Relaxed surfaces of VW4 (R-3m)

Miller indices refer to the conventional cell with roughly a = 4.4 Å, c = 13.6 Å. A slab's termination, or an adsorbate's site, needn't be the most stable one. Unless it was free, the lattice is the bulk crystal's, which may come from another functional.

A (11-20) slab (6 V and 24 W atoms), relaxed in r2SCAN:
30
Lattice="5.1911 0 0 1.4076 6.6788 0 0 0 25.8194" pbc="T T F"
W 2.366 1.337 7.431
W 4.71 2.671 7.437
W 1.889 4.008 7.437
W 4.232 5.342 7.431
V 0 0 7.45
W 3.783 0.678 9.583
W 0.941 2.002 9.581
V 3.299 3.339 9.574
W 5.658 4.677 9.581
W 2.815 6.001 9.583
V 0 0 11.813
W 2.361 1.337 11.805
W 4.705 2.666 11.808
W 1.893 4.012 11.808
W 4.238 5.341 11.805
W 3.785 0.673 14.011
W 0.939 2.002 14.014
V 3.299 3.339 14.007
W 5.66 4.677 14.014
W 2.814 6.006 14.011
V 0 0 16.245
W 2.358 1.338 16.238
W 4.707 2.662 16.236
W 1.891 4.017 16.236
W 4.24 5.341 16.238
W 3.781 0.669 18.382
W 0.933 2.002 18.389
V 3.299 3.339 18.369
W 5.666 4.677 18.389
W 2.818 6.01 18.382

A (01-15) slab (6 V and 24 W atoms), relaxed in r2SCAN:
30
Lattice="4.4318 0 0 2.2159 7.8306 0 0 0 25.828" pbc="T T F"
W 4.432 3.105 7.431
W 2.216 4.685 7.445
W 4.432 6.269 7.448
V 2.216 1.552 7.457
W 2.216 7.822 7.451
W 4.432 1.551 9.59
W 2.216 3.128 9.593
W 4.432 4.695 9.592
V 2.216 6.251 9.577
W 4.432 7.809 9.585
W 2.216 1.559 11.823
V 4.432 3.12 11.813
W 2.216 4.681 11.799
W 4.432 6.249 11.81
W 2.216 7.817 11.815
W 4.432 1.546 14.005
W 2.216 3.119 14.013
W 4.432 4.687 14.018
W 2.216 6.255 14.029
V 4.432 7.816 14.015
W 2.216 1.554 16.238
W 4.432 3.127 16.243
W 4.432 6.241 16.236
W 2.216 7.808 16.235
V 2.216 4.685 16.25
W 2.216 0.001 18.397
V 4.432 1.554 18.371
W 2.216 3.114 18.377
W 4.432 4.667 18.38
W 2.216 6.251 18.383

A (01-12) slab (5 V and 20 W atoms), relaxed in r2SCAN with the first 11 atoms held:
25
Lattice="4.4318 0 0 0 5.1911 0 0 0 30.7634" pbc="T T F"
W 2.216 2.346 12.038
W 0 0.922 12.702
V 2.216 4.707 13.375
W 0 3.301 14.049
W 2.216 1.877 14.713
W 0 0.454 15.377
W 2.216 4.222 16.041
V 0 2.815 16.715
W 2.216 1.409 17.388
W 0 5.176 18.052
W 2.216 3.753 18.716
W 0 1.803 7.632
W 2.216 0.436 8.141
W 0 4.23 8.744
W 2.216 2.799 9.301
V 0 1.393 10.018
W 2.216 0.009 10.7
W 0 3.767 11.364
W 0 2.33 19.386
V 2.216 0.914 20.079
W 0 4.718 20.721
W 2.216 3.308 21.448
W 0 1.881 22.007
W 2.216 0.497 22.579
V 0 4.315 23.134

A (0001) slab (3 V and 12 W atoms), relaxed in r2SCAN with the first 5 atoms held:
15
Lattice="4.4318 0 0 -2.2159 3.838 0 0 0 27.3984" pbc="T T F"
V 0 2.559 11.887
W 0 0 12.778
W 2.216 1.279 13.69
W 0 2.559 14.6
W 0 0 15.512
V 0 0 7.626
W 2.216 1.279 8.343
W 0 2.559 9.077
W 0 0 10.084
W 2.216 1.279 10.975
V 2.216 1.279 16.432
W 0 2.559 17.294
W 0 0 18.289
W 2.216 1.279 19.044
W 0 2.559 19.798

A (01-18) slab (14 V and 56 W atoms), relaxed in r2SCAN:
70
Lattice="4.4318 0 0 0 22.3741 0 0 0 25.587" pbc="T T F"
V 0 0.133 7.611
W 2.216 1.617 7.801
W 2.216 12.868 7.857
W 0 3.109 8.097
W 0 14.343 8.124
W 2.216 4.65 8.373
W 2.216 15.875 8.403
W 0 6.146 8.683
W 0 17.365 8.684
V 2.216 7.669 9.002
V 2.216 18.875 8.988
W 0 9.174 9.235
W 0 20.372 9.255
W 2.216 10.726 9.527
W 2.216 21.896 9.476
W 0 12.255 9.785
W 0 1.094 9.87
W 2.216 2.637 10.17
W 2.216 13.828 10.163
V 0 4.168 10.47
V 0 15.352 10.458
W 2.216 5.693 10.775
W 2.216 16.89 10.786
W 0 7.233 11.085
W 0 18.419 11.097
W 2.216 8.768 11.382
W 2.216 19.953 11.414
W 0 10.293 11.681
W 0 21.484 11.724
V 2.216 0.643 12.029
V 2.216 11.821 11.984
W 0 2.18 12.322
W 0 13.351 12.289
W 2.216 3.723 12.644
W 2.216 14.907 12.636
W 0 5.259 12.943
W 0 16.449 12.951
W 2.216 6.802 13.265
W 2.216 18.005 13.298
V 0 8.339 13.558
V 0 19.536 13.603
W 2.216 9.872 13.863
W 2.216 21.063 13.906
W 0 0.215 14.205
W 0 11.403 14.173
W 2.216 1.749 14.502
W 2.216 12.937 14.49
W 0 3.289 14.812
W 0 14.466 14.801
V 2.216 4.814 15.117
V 2.216 16.004 15.129
W 0 6.345 15.417
W 0 17.528 15.424
W 2.216 7.889 15.717
W 2.216 19.101 15.802
W 0 9.46 16.111
W 0 20.63 16.06
W 2.216 10.984 16.332
W 2.216 22.182 16.352
V 0 1.313 16.585
V 0 12.481 16.599
W 2.216 2.836 16.904
W 2.216 13.991 16.903
W 0 4.332 17.214
W 0 15.481 17.184
W 2.216 5.873 17.49
W 2.216 17.013 17.463
W 0 18.488 17.73
W 0 7.365 17.786
V 2.216 8.849 17.976

A (10-10) slab (9 V and 36 W atoms), relaxed in r2SCAN:
45
Lattice="4.4318 0 0 0 13.5501 0 0 0 24.9747" pbc="T T F"
W 0 2.812 7.521
W 0 5.492 7.533
W 0 8.212 7.541
W 0 10.897 7.518
V 0 0.074 7.551
W 2.216 1.815 8.629
V 2.216 4.536 8.643
W 2.216 7.22 8.639
W 2.216 9.923 8.635
W 2.216 12.658 8.637
W 0 0.869 9.924
W 0 3.608 9.917
W 0 6.298 9.934
V 0 8.996 9.906
W 0 11.721 9.914
W 2.216 2.7 11.199
W 2.216 5.398 11.214
W 2.216 8.13 11.205
W 2.216 10.822 11.201
V 2.216 13.532 11.199
W 0 1.796 12.478
V 0 4.517 12.487
W 0 7.238 12.497
W 0 9.927 12.485
W 0 12.656 12.49
W 2.216 0.903 13.77
W 2.216 3.636 13.761
W 2.216 6.333 13.776
V 2.216 9.052 13.776
W 2.216 11.761 13.774
W 0 2.735 15.041
V 0 0.037 15.068
W 0 5.426 15.058
W 0 8.165 15.051
W 0 10.862 15.061
W 2.216 1.813 16.336
V 2.216 4.498 16.332
W 2.216 7.218 16.346
W 2.216 9.926 16.338
W 2.216 12.66 16.34
W 0 0.822 17.434
W 0 3.541 17.441
V 0 8.959 17.423
W 0 6.222 17.454
W 0 11.686 17.457

A (12-35) slab (9 V and 36 W atoms), relaxed in r2SCAN:
45
Lattice="5.1911 0 0 1.8917 11.5717 0 0 0 24.9825" pbc="T T F"
W 0.908 1.472 7.519
W 2.323 3.77 7.518
W 6.543 10.762 7.54
W 3.718 6.089 7.563
V 5.15 8.442 7.552
W 4.703 3.454 8.626
W 6.124 5.784 8.638
W 2.359 8.108 8.646
W 3.777 10.427 8.642
V 3.293 1.145 8.651
W 0.481 0.79 9.932
W 1.912 3.1 9.926
V 3.315 5.429 9.896
W 4.71 7.746 9.922
W 6.137 10.054 9.936
W 2.818 0.398 11.219
W 4.248 2.712 11.203
W 5.672 5.027 11.194
W 1.896 7.344 11.209
V 3.301 9.66 11.217
V 1.408 2.316 12.491
W 2.816 4.635 12.471
W 4.237 6.945 12.477
W 5.661 9.258 12.506
W 1.891 11.568 12.512
W 3.758 1.92 13.779
W 5.188 4.234 13.763
V 1.406 6.543 13.765
W 2.811 8.86 13.774
W 4.226 11.176 13.788
W 3.761 6.149 15.047
W 0.903 1.532 15.056
W 2.334 3.841 15.051
W 5.188 8.458 15.06
V 6.583 10.774 15.086
V 4.714 3.486 16.331
W 6.121 5.776 16.34
W 2.348 8.095 16.337
W 3.774 10.42 16.345
W 3.303 1.177 16.357
W 3.355 5.441 17.442
V 4.748 7.762 17.43
W 6.18 10.114 17.419
W 0.492 0.861 17.464
W 1.907 3.16 17.463

A (1 0 -1 10) slab (9 V and 36 W atoms), relaxed in r2SCAN:
45
Lattice="4.4318 0 0 0 13.5673 0 0 0 24.9838" pbc="T T F"
W 0 2.639 7.523
V 0 5.364 7.539
W 0 10.755 7.526
W 0 8.067 7.552
W 0 13.453 7.559
W 2.216 3.621 8.634
W 2.216 6.356 8.624
W 2.216 11.736 8.644
W 2.216 0.878 8.655
V 2.216 9.035 8.652
W 0 1.831 9.931
W 0 4.546 9.926
W 0 7.257 9.935
W 0 9.968 9.922
V 0 12.689 9.912
W 2.216 0.014 11.195
V 2.216 2.723 11.196
W 2.216 5.434 11.215
W 2.216 8.151 11.228
W 2.216 10.866 11.209
W 0 0.9 12.487
W 0 3.619 12.461
V 0 6.329 12.492
W 0 9.04 12.522
W 0 11.758 12.497
W 2.216 1.792 13.774
W 2.216 4.507 13.755
W 2.216 7.224 13.768
V 2.216 9.935 13.788
W 2.216 12.644 13.789
W 0 5.401 15.049
W 0 2.69 15.062
W 0 8.112 15.058
W 0 10.827 15.053
V 0 13.536 15.071
W 2.216 0.922 16.34
V 2.216 3.623 16.332
W 2.216 9.037 16.35
W 2.216 11.78 16.329
W 2.216 6.302 16.36
W 0 4.591 17.432
V 0 7.295 17.445
W 0 12.772 17.424
W 0 1.903 17.457
W 0 10.019 17.461
